Relaxed structures from a DFT study of interstitial O in amorphous InGaZnO4 (cooled at 270 K/ps)

They can include metastable forms and reference structures, such as a clean host or a free molecule. Learned potentials proposed many of the starting structures, and made any amorphous part.

A periodic cell (Ga24In24O97Zn24), relaxed in r2SCAN:
169
Lattice="13.0612 0 0 0 13.0612 0 0 0 13.0612" pbc="T T T"
In 2.148 12.277 0.033
O 2.119 4.314 0.23
Ga 1.251 2.618 0.277
O 9.497 5.988 0.34
O 10.662 13.042 0.349
In 7.548 7.02 0.52
O 10.704 10.095 0.532
O 12.561 1.855 0.57
Ga 6.524 3.915 0.556
O 3.419 10.762 0.602
Ga 11.744 11.57 0.627
O 8.485 8.875 0.872
In 11.433 6.124 1.089
O 5.707 8.415 1.129
O 7.725 12.113 1.229
In 6.891 10.192 1.632
O 5.136 4.073 1.742
O 7.86 3.817 1.834
O 11.803 7.964 1.839
In 5.671 0.023 1.934
Ga 11.498 1.008 1.893
O 2.152 12.661 2.074
O 1.669 2.696 2.161
In 3.143 4.418 2.209
O 11.393 4.413 2.187
In 10.015 9.135 2.321
O 12.104 12.281 2.347
O 9.804 1.567 2.535
Zn 9.627 3.618 2.517
Zn 8.595 0.005 2.626
O 4.334 1.463 2.599
O 6.922 6.661 2.584
O 3.368 8.366 2.563
O 5.316 11.161 2.604
O 1.081 10.121 2.693
In 3.31 10.466 2.676
Ga 2.566 1.239 2.8
O 1.404 5.411 2.847
Ga 5.119 7.587 2.752
Zn 6.618 4.803 3.003
Ga 12.907 8.844 3.023
In 0.06 3.806 3.164
O 8.209 10.04 3.317
O 6.928 0.659 3.496
O 12.254 1.814 3.515
O 4.229 6.085 3.465
In 0.805 11.996 3.551
In 2.297 7.037 3.93
Zn 7.689 7.978 3.916
O 11.453 9.745 3.877
O 9.542 7.785 3.95
Zn 4.929 2.539 4.122
O 5.858 8.56 4.165
O 0.387 7.692 4.295
O 1.708 0.847 4.401
O 3.312 3.631 4.364
O 9.424 12.52 4.356
Zn 11.07 11.563 4.512
O 9.7 3.643 4.639
O 2.844 11.363 4.582
In 9.847 1.501 4.72
O 6.227 4.002 4.708
In 8.083 10.901 5.214
O 12.647 12.529 5.194
Ga 6.575 0.612 5.304
Ga 13.04 1.484 5.253
O 0.07 3.566 5.287
Ga 10.462 8.7 5.26
In 4.616 5.26 5.416
O 4.825 1.134 5.505
Zn 7.975 3.73 5.588
O 2.515 5.89 5.808
O 2.711 8.478 5.755
O 8.016 1.692 5.902
In 3.015 0.219 6.003
Zn 11.219 3.824 5.952
Ga 5.672 8.629 5.99
O 9.987 10.377 5.956
In 2.062 3.797 6.093
Zn 13.027 8.013 6.099
Ga 2.997 10.237 6.057
O 11.323 1.716 6.227
O 11.193 7.422 6.262
O 7.476 9.074 6.332
O 6.838 12.13 6.275
O 5.444 6.885 6.509
O 4.754 10.108 6.601
O 1.502 1.652 6.749
Zn 0.029 11.648 6.855
O 12.563 9.803 6.972
O 1.99 11.514 7.046
O 4.168 4.031 7.121
Ga 2.517 7.226 7.126
O 7.77 4.464 7.352
O 10.713 4.649 7.615
O 0.795 7.375 7.744
Zn 10.337 11.175 7.735
Zn 5.563 11.486 7.695
Zn 6.016 3.858 7.819
Zn 8.006 1.28 7.852
Zn 10.772 6.655 7.914
O 4.039 12.929 7.958
O 1.411 4.106 8.137
Ga 8.068 8.72 8.069
O 6.284 1.996 8.239
O 11.873 12.329 8.21
In 11.011 1.229 8.337
O 9.224 12.912 8.348
O 3.545 6.662 8.546
Zn 5.552 6.714 8.459
O 9.014 7.212 8.458
Ga 1.234 2.169 8.561
Ga 9.124 4.29 8.572
In 0.315 9.193 8.719
O 9.034 10.127 8.716
Ga 4.712 1.373 8.796
O 12.501 2.591 8.8
Zn 12.542 4.52 8.76
O 2.516 9.075 8.802
O 9.312 2.459 8.941
O 6.459 8.359 9.009
In 3.292 4.589 9.081
In 2.47 11.866 9.127
O 3.194 2.434 9.331
O 3.525 10.05 9.297
O 5.473 4.962 9.425
O 6.223 11.561 9.491
O 1.329 0.577 9.566
O 11.766 6.09 9.551
In 8.25 11.726 9.827
O 0.666 10.945 9.983
Zn 12.707 12.642 10.043
O 8.64 5.006 10.282
Zn 8.91 7.016 10.36
In 2.85 7.578 10.355
O 5.01 0.928 10.567
O 2.122 5.626 10.623
O 11.386 0.842 10.682
O 12.966 8.559 10.652
Zn 9.387 1.736 10.788
Ga 6.201 8.668 10.818
Zn 2.886 1.244 10.926
Zn 6.675 4.735 10.855
Ga 11.931 7.108 11.04
O 3.055 12.189 11.159
O 8.038 0.445 11.255
O 4.694 7.688 11.31
In 5.086 11.856 11.271
O 10.342 7.917 11.424
O 0.366 3.249 11.626
O 7.761 8.027 11.568
Ga 0.799 9.903 11.576
O 8.973 10.901 11.581
Ga 6.408 1.265 11.742
Ga 11.897 2.186 11.894
Ga 1.062 4.979 11.95
O 6.747 2.995 12.026
O 10.245 2.986 11.957
O 2.216 8.812 11.95
O 5.792 10.081 11.975
Zn 9.432 4.647 12.098
Ga 9.432 9.288 12.29
O 12.663 6.069 12.407
O 6.653 5.471 12.626
O 2.288 1.26 12.71
O 0.276 11.269 12.719
Zn 8.942 12.417 12.797
O 5.571 0.133 12.926
In 4.111 8.994 12.916

A periodic cell (Ga24In24O97Zn24), relaxed in HSE06:
169
Lattice="13.0612 0 0 0 13.0612 0 0 0 13.0612" pbc="T T T"
In 2.144 12.275 0.028
O 2.104 4.319 0.243
Ga 1.248 2.619 0.279
O 9.506 5.987 0.336
O 10.663 13.027 0.361
In 7.559 7.019 0.519
O 10.698 10.093 0.547
O 12.555 1.864 0.576
Ga 6.52 3.923 0.559
O 3.373 10.741 0.608
Ga 11.749 11.562 0.634
O 8.48 8.871 0.881
In 11.432 6.125 1.082
O 5.684 8.448 1.137
O 7.726 12.091 1.243
O 5.117 4.085 1.723
In 6.892 10.187 1.675
O 7.851 3.826 1.838
In 5.663 0.017 1.93
Ga 11.505 1.003 1.896
O 11.797 7.951 1.852
O 2.14 12.671 2.06
O 1.678 2.7 2.159
In 3.139 4.421 2.214
O 11.401 4.433 2.197
In 10.014 9.12 2.321
O 12.111 12.281 2.347
Zn 9.626 3.616 2.527
Zn 8.591 0.006 2.631
O 4.334 1.455 2.599
O 9.817 1.562 2.554
O 6.908 6.669 2.561
O 3.359 8.369 2.62
O 5.293 11.163 2.577
O 1.067 10.127 2.698
In 3.297 10.454 2.674
Ga 2.567 1.237 2.793
Ga 5.107 7.599 2.756
O 1.414 5.404 2.865
Zn 6.585 4.809 2.989
Ga 12.903 8.843 3.025
In 0.064 3.808 3.157
O 8.215 10.033 3.33
O 6.918 0.645 3.485
O 12.281 1.819 3.497
O 4.232 6.087 3.469
In 0.814 12 3.541
In 2.293 7.03 3.944
O 9.542 7.784 3.949
Zn 7.69 7.954 3.904
O 11.442 9.739 3.868
Zn 4.91 2.533 4.138
O 5.868 8.554 4.167
O 0.401 7.71 4.299
O 1.719 0.838 4.396
O 3.308 3.638 4.371
O 9.426 12.519 4.363
Zn 11.077 11.564 4.498
O 9.69 3.627 4.645
O 2.845 11.352 4.571
In 9.831 1.495 4.728
O 6.215 4.014 4.704
Ga 13.044 1.484 5.23
In 8.101 10.887 5.221
O 12.66 12.524 5.181
Ga 6.573 0.592 5.289
O 0.075 3.562 5.275
Ga 10.461 8.7 5.251
In 4.61 5.265 5.416
O 4.825 1.108 5.496
Zn 7.959 3.723 5.586
O 2.515 5.894 5.811
O 2.694 8.485 5.784
O 8.004 1.678 5.894
Zn 11.218 3.819 5.942
In 3.012 0.22 6.003
Ga 5.679 8.632 5.986
Ga 3.005 10.241 6.05
O 9.995 10.375 5.956
In 2.058 3.806 6.085
Zn 13.032 8.031 6.109
O 11.322 1.709 6.206
O 6.844 12.113 6.248
O 11.199 7.442 6.263
O 7.478 9.074 6.341
O 5.431 6.892 6.503
O 4.758 10.107 6.596
O 1.515 1.66 6.731
Zn 0.038 11.651 6.851
O 12.581 9.812 7.005
O 2.006 11.525 7.039
O 4.17 4.046 7.113
Ga 2.513 7.223 7.134
O 7.772 4.447 7.356
O 10.714 4.649 7.612
Zn 10.337 11.178 7.741
Zn 5.57 11.496 7.683
Zn 6.012 3.851 7.832
O 0.798 7.379 7.751
Zn 8.01 1.288 7.851
Zn 10.768 6.654 7.905
O 4.039 12.934 7.961
O 1.422 4.1 8.126
Ga 8.067 8.725 8.075
O 6.279 1.988 8.242
O 11.873 12.347 8.2
In 11.019 1.235 8.319
O 9.228 12.92 8.371
Ga 1.244 2.167 8.539
Zn 5.536 6.716 8.451
O 9.022 7.229 8.465
Ga 9.128 4.286 8.571
O 3.532 6.653 8.554
In 0.35 9.19 8.728
O 9.018 10.141 8.711
Ga 4.713 1.367 8.808
O 12.511 2.583 8.772
Zn 12.541 4.517 8.758
O 9.331 2.458 8.93
O 2.532 9.066 8.856
O 6.465 8.349 9.017
In 3.293 4.584 9.07
In 2.473 11.872 9.126
O 3.202 2.438 9.326
O 3.5 10.056 9.292
O 5.464 4.962 9.426
O 1.344 0.581 9.547
O 6.237 11.605 9.482
O 11.766 6.09 9.555
In 8.254 11.727 9.834
O 0.68 10.948 9.983
Zn 12.717 12.654 10.024
O 8.637 5.005 10.274
Zn 8.916 7.021 10.364
In 2.858 7.548 10.376
O 5.014 0.939 10.579
O 2.131 5.609 10.631
O 12.952 8.576 10.65
O 11.403 0.858 10.683
Zn 9.418 1.714 10.776
Ga 6.2 8.652 10.821
Zn 2.885 1.244 10.923
Zn 6.666 4.728 10.858
Ga 11.932 7.117 11.036
In 5.092 11.873 11.249
O 3.066 12.192 11.159
O 8.045 0.45 11.265
O 4.692 7.682 11.32
O 10.343 7.921 11.434
O 0.354 3.263 11.642
O 7.758 8.027 11.577
Ga 0.807 9.9 11.572
O 8.973 10.894 11.577
Ga 6.418 1.263 11.75
Ga 11.894 2.195 11.906
O 2.219 8.803 11.943
O 5.759 10.085 11.925
O 6.72 2.995 12.038
O 10.242 2.982 11.957
Ga 1.06 4.984 11.96
Zn 9.422 4.641 12.091
Ga 9.432 9.288 12.3
O 12.664 6.083 12.408
O 6.677 5.472 12.628
O 2.261 1.252 12.698
O 0.278 11.259 12.72
Zn 8.939 12.4 12.807
O 5.592 0.12 12.925
In 4.118 9.021 12.891

A periodic cell (Ga24In24O97Zn24, charge -1, net moment 1 μB), relaxed in r2SCAN:
169
Lattice="13.0612 0 0 0 13.0612 0 0 0 13.0612" pbc="T T T"
In 4.129 8.992 0.026
In 2.244 12.192 0.081
Ga 1.3 2.563 0.243
O 2.204 4.25 0.166
O 9.588 6.027 0.277
O 10.688 13.053 0.379
Ga 6.57 3.936 0.509
In 7.653 7.036 0.485
O 10.787 10.106 0.476
O 12.577 1.879 0.577
Ga 11.79 11.596 0.648
O 8.597 8.887 0.832
O 3.622 10.867 0.811
In 11.493 6.112 1.099
O 5.928 8.405 1.082
O 7.759 12.1 1.232
O 5.179 4.034 1.705
In 6.983 10.175 1.67
O 7.907 3.774 1.783
O 11.912 7.973 1.78
Ga 11.536 1.003 1.918
O 1.968 12.783 2.032
In 5.639 13.006 1.977
O 1.716 2.726 2.134
In 3.189 4.411 2.148
O 3.512 8.236 2.089
O 11.415 4.428 2.228
In 10.117 9.135 2.258
O 12.08 12.242 2.414
Zn 9.658 3.593 2.523
O 7.003 6.559 2.541
Zn 8.597 0.012 2.635
O 9.836 1.551 2.578
Ga 5.238 7.495 2.626
O 4.32 1.404 2.664
Ga 2.538 1.25 2.824
O 1.448 5.429 2.755
O 1.229 10.071 2.767
O 5.444 11.099 2.785
In 3.46 10.268 2.869
Zn 6.662 4.707 2.986
Ga 12.996 8.821 3.004
In 0.115 3.816 3.148
O 8.335 10.005 3.315
O 4.269 6.074 3.407
O 6.925 0.665 3.5
O 12.321 1.828 3.487
In 0.865 11.967 3.573
In 2.367 7.055 3.805
O 9.629 7.697 3.831
O 11.533 9.719 3.837
Zn 7.781 7.916 3.859
O 5.973 8.504 4.03
Zn 4.892 2.521 4.171
O 0.463 7.669 4.279
O 1.718 0.886 4.443
O 3.315 3.675 4.375
Zn 11.092 11.559 4.436
O 9.422 12.506 4.375
O 9.679 3.628 4.641
O 2.871 11.466 4.615
O 6.21 3.995 4.71
O 3.518 8.738 4.722
In 9.809 1.483 4.763
Ga 13.057 1.485 5.234
Ga 10.49 8.64 5.154
In 8.111 10.862 5.221
O 12.669 12.5 5.197
Ga 6.571 0.598 5.308
O 0.094 3.588 5.272
In 4.61 5.299 5.392
O 4.833 1.146 5.583
Zn 7.956 3.732 5.598
O 2.499 5.975 5.764
Ga 5.529 8.655 5.822
O 7.985 1.699 5.932
Zn 11.235 3.834 5.913
O 10.011 10.283 5.882
Ga 2.987 10.227 6.025
In 3.01 0.216 6.063
In 2.073 3.819 6.119
Zn 13.054 8.113 6.11
O 11.341 1.728 6.2
O 11.261 7.418 6.191
O 6.817 12.091 6.228
O 7.379 9.072 6.279
O 1.956 8.758 6.392
O 5.395 6.93 6.469
O 4.692 10.068 6.724
O 1.54 1.699 6.773
Zn 0.035 11.688 6.906
O 4.127 4.133 7.137
O 1.974 11.563 7.071
Ga 2.302 7.103 7.201
O 12.398 9.856 7.209
O 7.747 4.484 7.349
O 10.728 4.69 7.558
Zn 10.624 10.776 7.734
Zn 5.607 11.496 7.681
Zn 5.974 3.93 7.843
Zn 7.955 1.401 7.92
Zn 10.861 6.697 7.883
O 0.577 7.207 7.859
Ga 8.017 8.728 8.002
O 4.045 12.854 8.036
O 1.41 4.153 8.16
O 11.822 12.349 8.212
In 10.974 1.229 8.317
O 6.219 2.072 8.293
Zn 5.449 6.838 8.419
O 9.059 7.263 8.367
O 9.156 13.058 8.402
Ga 9.14 4.375 8.54
Ga 1.256 2.154 8.586
O 3.449 6.797 8.584
O 9.031 10.14 8.61
Zn 12.529 4.515 8.742
In 0.494 9.153 8.743
Ga 4.678 1.347 8.825
O 12.515 2.571 8.772
O 9.335 2.562 8.947
O 6.466 8.378 9.047
In 3.271 4.659 9.137
O 2.535 9.467 9.162
In 2.433 11.636 9.17
O 3.18 2.453 9.337
O 5.431 5.072 9.416
O 1.372 0.511 9.547
O 6.265 11.526 9.492
O 11.653 6.011 9.607
In 8.313 11.743 9.761
Zn 12.675 12.678 10.04
O 0.497 10.961 10.083
O 8.632 5.091 10.24
Zn 8.979 7.099 10.277
In 2.821 7.755 10.429
O 4.989 0.897 10.598
O 11.374 0.881 10.695
O 2.151 5.723 10.664
O 0.117 8.415 10.684
Zn 9.388 1.762 10.767
Zn 6.673 4.817 10.817
Zn 2.844 1.136 10.872
Ga 6.228 8.674 10.879
Ga 11.982 7.085 11.031
O 3.106 11.992 11.137
O 8.034 0.482 11.287
O 10.429 8.009 11.323
In 5.171 11.866 11.299
O 4.686 7.757 11.364
O 7.836 8.054 11.538
O 9.032 10.942 11.533
O 0.4 3.235 11.61
Ga 0.779 9.9 11.624
Ga 6.4 1.294 11.764
Ga 11.9 2.214 11.905
Ga 1.108 4.968 11.946
O 6.703 3.041 11.96
O 10.249 3.018 11.956
Zn 9.492 4.712 12.001
O 5.824 10.093 12.024
O 2.251 8.937 12.113
Ga 9.498 9.327 12.244
O 12.685 6.024 12.408
O 6.71 5.503 12.606
O 2.295 1.174 12.662
O 0.339 11.243 12.83
Zn 8.964 12.442 12.78
O 5.585 0.162 12.969

A periodic cell (Ga24In24O97Zn24, charge -1, net moment 1 μB), relaxed in HSE06:
169
Lattice="13.0612 0 0 0 13.0612 0 0 0 13.0612" pbc="T T T"
In 4.117 8.989 0.018
In 2.223 12.203 0.066
Ga 1.293 2.571 0.238
O 2.191 4.259 0.174
O 9.579 6.015 0.291
O 10.691 13.038 0.389
Ga 6.566 3.938 0.52
In 7.645 7.043 0.491
O 10.779 10.103 0.501
O 12.572 1.886 0.578
Ga 11.793 11.586 0.652
O 8.591 8.883 0.848
O 3.56 10.843 0.774
In 11.482 6.113 1.087
O 5.919 8.432 1.09
O 7.763 12.083 1.246
O 5.161 4.056 1.692
In 6.981 10.177 1.709
O 7.892 3.774 1.799
O 11.893 7.957 1.801
Ga 11.541 0.999 1.915
O 1.998 12.772 2.03
In 5.641 13.017 1.973
O 1.723 2.724 2.127
In 3.184 4.41 2.145
O 3.509 8.258 2.098
O 11.424 4.443 2.23
In 10.106 9.122 2.268
O 12.101 12.249 2.404
Zn 9.658 3.592 2.53
O 6.982 6.575 2.533
Zn 8.602 0.006 2.643
O 9.851 1.546 2.593
Ga 5.226 7.524 2.637
O 4.327 1.41 2.66
O 5.401 11.109 2.73
Ga 2.547 1.249 2.814
O 1.455 5.413 2.764
O 1.204 10.082 2.766
In 3.421 10.292 2.825
Zn 6.634 4.722 2.979
Ga 12.983 8.823 3.004
In 0.116 3.813 3.138
O 8.333 10.011 3.332
O 4.263 6.09 3.41
O 6.923 0.645 3.495
O 12.345 1.83 3.471
In 0.87 11.979 3.561
In 2.356 7.034 3.807
O 9.619 7.707 3.846
O 11.519 9.717 3.832
Zn 7.77 7.9 3.858
O 5.968 8.518 4.046
Zn 4.877 2.524 4.188
O 0.473 7.682 4.274
O 1.729 0.878 4.433
O 3.312 3.685 4.379
Zn 11.103 11.559 4.445
O 9.434 12.508 4.387
O 9.672 3.616 4.648
O 2.873 11.453 4.598
O 6.201 4.011 4.71
O 3.484 8.704 4.726
In 9.801 1.481 4.768
Ga 0.002 1.489 5.214
Ga 10.493 8.643 5.156
In 8.135 10.855 5.236
O 12.688 12.497 5.188
Ga 6.574 0.582 5.299
O 0.1 3.585 5.258
In 4.604 5.31 5.389
O 4.834 1.121 5.567
Zn 7.943 3.726 5.599
O 2.5 5.978 5.767
Ga 5.564 8.656 5.842
O 7.981 1.687 5.925
Zn 11.234 3.829 5.91
O 10.024 10.284 5.889
Ga 3.003 10.241 6.018
In 3.011 0.22 6.058
In 2.071 3.832 6.112
Zn 0.008 8.098 6.114
O 11.342 1.721 6.181
O 11.264 7.438 6.202
O 6.832 12.08 6.213
O 7.396 9.077 6.302
O 1.998 8.768 6.378
O 5.403 6.93 6.466
O 4.706 10.071 6.704
O 1.557 1.707 6.751
Zn 0.048 11.688 6.904
O 4.128 4.15 7.127
O 1.994 11.575 7.065
Ga 2.319 7.121 7.196
O 12.421 9.863 7.231
O 7.747 4.467 7.357
O 10.725 4.69 7.559
Zn 10.645 10.762 7.747
Zn 5.616 11.503 7.676
Zn 7.964 1.407 7.92
Zn 5.967 3.916 7.851
Zn 10.846 6.693 7.882
O 0.603 7.218 7.855
Ga 8.024 8.734 8.025
O 4.048 12.855 8.035
O 1.421 4.143 8.151
O 11.827 12.363 8.202
In 10.983 1.231 8.303
O 6.214 2.057 8.286
O 9.162 0.013 8.449
Zn 5.453 6.827 8.416
O 9.061 7.274 8.391
Ga 9.14 4.368 8.543
Ga 1.268 2.155 8.562
O 3.453 6.793 8.582
O 9.036 10.151 8.616
O 12.525 2.562 8.743
Zn 12.528 4.51 8.745
In 0.512 9.142 8.746
Ga 4.681 1.339 8.834
O 9.355 2.561 8.937
In 3.27 4.659 9.124
O 6.468 8.369 9.058
O 2.537 9.463 9.179
In 2.436 11.634 9.165
O 3.192 2.458 9.33
O 5.422 5.061 9.418
O 1.388 0.518 9.523
O 6.279 11.555 9.491
O 11.663 6.015 9.609
In 8.318 11.739 9.772
Zn 12.693 12.693 10.02
O 0.523 10.973 10.074
O 8.624 5.081 10.24
Zn 8.97 7.091 10.298
In 2.845 7.74 10.425
O 4.996 0.899 10.606
O 11.396 0.896 10.697
O 2.159 5.718 10.661
O 0.058 8.458 10.675
Zn 9.415 1.738 10.754
Zn 6.657 4.801 10.827
Zn 2.842 1.136 10.863
Ga 6.215 8.655 10.886
Ga 11.974 7.094 11.03
O 3.108 12.007 11.123
O 8.04 0.486 11.303
In 5.165 11.871 11.285
O 4.683 7.73 11.383
O 10.412 7.99 11.357
O 9.032 10.931 11.537
O 0.384 3.259 11.626
O 7.819 8.052 11.553
Ga 0.79 9.901 11.608
Ga 6.406 1.285 11.772
Ga 11.895 2.226 11.913
Ga 1.109 4.983 11.95
O 6.67 3.033 11.982
O 10.242 3.013 11.955
Zn 9.463 4.697 12.013
O 5.765 10.084 11.979
O 2.241 8.903 12.092
Ga 9.498 9.325 12.264
O 12.69 6.046 12.411
O 2.265 1.173 12.648
O 6.741 5.494 12.613
O 0.336 11.236 12.817
Zn 8.961 12.428 12.79
O 5.599 0.143 12.969

A periodic cell (Ga24In24O97Zn24, charge -1, net moment 1 μB), relaxed in HSE06:
169
Lattice="13.0612 0 0 0 13.0612 0 0 0 13.0612" pbc="T T T"
In 4.13 9.014 0.055
In 2.255 12.21 0.11
Ga 1.269 2.584 0.244
O 2.155 4.281 0.174
O 9.633 6.093 0.321
O 10.703 13.031 0.388
Ga 6.6 3.898 0.495
In 7.686 7.069 0.484
O 10.84 10.078 0.466
O 12.543 1.918 0.583
Ga 11.815 11.586 0.647
O 8.63 8.913 0.825
O 3.602 10.873 0.873
In 11.531 6.115 1.069
O 5.975 8.436 1.077
O 7.765 12.081 1.242
O 5.161 4.148 1.598
In 7.021 10.171 1.745
O 7.891 3.696 1.801
O 11.946 7.949 1.813
Ga 11.546 0.997 1.922
O 3.554 8.202 2.045
O 1.908 12.858 2.016
In 5.614 12.979 1.974
O 1.721 2.771 2.132
In 3.18 4.453 2.125
O 11.44 4.456 2.232
In 10.149 9.103 2.242
O 12.084 12.235 2.419
Zn 9.676 3.582 2.53
O 7.011 6.53 2.484
Zn 8.585 0.01 2.647
O 4.318 1.413 2.641
O 9.853 1.534 2.6
Ga 5.27 7.496 2.606
O 1.242 10.101 2.729
Ga 2.531 1.288 2.82
O 1.474 5.466 2.794
O 5.452 11.089 2.801
Zn 6.627 4.689 2.947
In 3.487 10.214 2.926
Ga 13.026 8.848 2.988
In 0.131 3.847 3.151
O 8.399 9.998 3.329
O 4.294 6.084 3.411
O 6.9 0.639 3.487
O 12.348 1.845 3.465
In 0.89 11.978 3.561
In 2.43 7.112 3.801
O 9.659 7.672 3.824
Zn 7.817 7.838 3.844
O 11.54 9.714 3.827
O 6.047 8.464 4.005
Zn 4.861 2.489 4.2
O 0.564 7.788 4.308
O 1.729 0.905 4.442
O 3.317 3.683 4.377
Zn 11.102 11.569 4.382
O 9.422 12.497 4.392
O 9.669 3.605 4.644
O 2.809 11.467 4.647
O 6.194 3.989 4.682
O 3.503 8.83 4.683
In 9.792 1.465 4.773
Ga 10.503 8.637 5.131
Ga 13.057 1.484 5.2
In 8.125 10.824 5.235
O 12.682 12.497 5.181
Ga 6.558 0.552 5.291
O 0.102 3.586 5.267
In 4.609 5.289 5.369
O 4.818 1.089 5.57
Zn 7.93 3.702 5.576
Ga 5.455 8.68 5.742
O 2.495 5.989 5.751
O 7.963 1.671 5.917
Zn 11.229 3.817 5.904
O 10.013 10.249 5.891
Ga 2.919 10.121 5.994
In 2.991 0.16 6.057
In 2.081 3.807 6.109
Zn 0.001 8.221 6.091
O 11.337 1.719 6.179
O 11.327 7.437 6.163
O 6.816 12.054 6.208
O 7.317 9.084 6.291
O 5.279 6.967 6.447
O 4.63 10.051 6.724
O 1.573 1.698 6.765
O 1.824 8.773 6.752
Zn 0.013 11.709 6.912
O 4.12 4.162 7.123
O 1.948 11.522 7.102
Ga 2.422 7.085 7.185
O 7.729 4.47 7.323
O 12.386 9.859 7.277
O 10.712 4.698 7.549
Zn 5.586 11.459 7.661
Zn 5.958 3.91 7.835
Zn 10.809 6.71 7.825
Zn 10.616 10.753 7.755
Zn 7.943 1.39 7.909
O 0.625 7.19 7.907
Ga 7.977 8.748 7.994
O 4.024 12.851 8.038
O 1.425 4.158 8.142
O 11.807 12.366 8.223
In 10.963 1.229 8.305
O 6.202 2.057 8.287
O 9.043 7.296 8.343
O 9.146 0.008 8.441
Zn 5.444 6.841 8.392
Ga 9.121 4.363 8.514
Ga 1.272 2.158 8.563
O 3.451 6.798 8.632
O 8.994 10.155 8.603
O 12.522 2.557 8.722
Zn 12.508 4.479 8.72
In 0.616 9.262 8.734
Ga 4.668 1.334 8.828
O 9.334 2.559 8.918
In 3.274 4.653 9.14
O 6.458 8.351 9.07
In 2.454 11.682 9.183
O 3.193 2.469 9.336
O 2.599 9.517 9.337
O 5.426 5.065 9.403
O 11.836 6.128 9.467
O 6.262 11.561 9.475
O 1.386 0.546 9.55
In 8.3 11.741 9.77
Zn 12.682 12.734 10.042
O 0.527 11.02 10.085
O 8.646 5.098 10.19
Zn 8.953 7.104 10.257
In 2.848 7.743 10.496
O 4.972 0.879 10.596
O 0.141 8.478 10.639
O 11.368 0.942 10.701
O 2.161 5.717 10.661
Zn 9.386 1.774 10.754
Zn 6.68 4.766 10.772
Zn 2.844 1.155 10.891
Ga 6.202 8.623 10.899
Ga 12.011 7.145 10.972
O 3.094 12.015 11.166
O 8.03 0.494 11.305
O 10.43 8.016 11.269
In 5.148 11.852 11.268
O 4.696 7.679 11.443
O 7.826 8.046 11.545
O 9.047 10.941 11.526
O 0.347 3.276 11.624
Ga 0.838 9.932 11.605
Ga 6.38 1.256 11.768
Ga 11.841 2.275 11.932
O 6.575 3.013 11.947
Ga 1.089 4.99 11.933
O 10.18 3.067 11.964
O 5.736 10.066 11.959
Zn 9.292 4.726 12.104
O 2.248 8.913 12.163
Ga 9.538 9.335 12.238
O 12.684 6.077 12.357
O 7.1 5.376 12.551
O 2.264 1.197 12.668
O 0.364 11.259 12.821
Zn 8.967 12.432 12.789
O 5.581 0.113 12.967
